Relaxed point defects in Ni4AlFe (P4/mmm)

Each is one defect in a periodic cell, named by the atoms that it adds and removes. Nearby atoms may have rearranged, and its site needn't be the most stable one. Unless it was free, the lattice is the bulk crystal's, which may come from another functional.

One interstitial H atom (Al4Fe4HNi16, net moment 17.5 μB), relaxed in r2SCAN with the lattice free:
25
Lattice="-3.5498 -3.5498 0 -7.0996 -3.5498 10.5737 14.1993 14.1993 -21.1473" pbc="T T T"
Ni 7.126 8.898 -14.084
Ni 8.9 10.671 -14.084
Ni 3.598 5.348 -10.549
Ni 5.35 7.099 -10.549
H 5.35 8.898 -10.549
Al 3.575 7.123 -8.773
Ni 5.35 8.898 -8.767
Ni 1.8 3.572 -7.014
Ni 3.576 5.348 -7.014
Fe 0.025 3.573 -5.262
Fe 1.8 5.348 -5.261
Ni 0.024 1.798 -3.511
Ni 1.8 3.574 -3.511
Al 0.025 3.573 -1.751
Ni -1.75 1.798 -1.732
Ni -3.548 -1.752 0.025
Ni -1.75 0.047 0.025
Al -3.525 0.023 1.801
Ni -1.75 1.798 1.781
Ni -5.3 -3.525 3.56
Ni -3.526 -1.752 3.56
Fe -7.074 -3.527 5.311
Fe -5.3 -1.752 5.31
Ni -8.849 -5.302 8.816
Al -7.074 -3.527 8.822
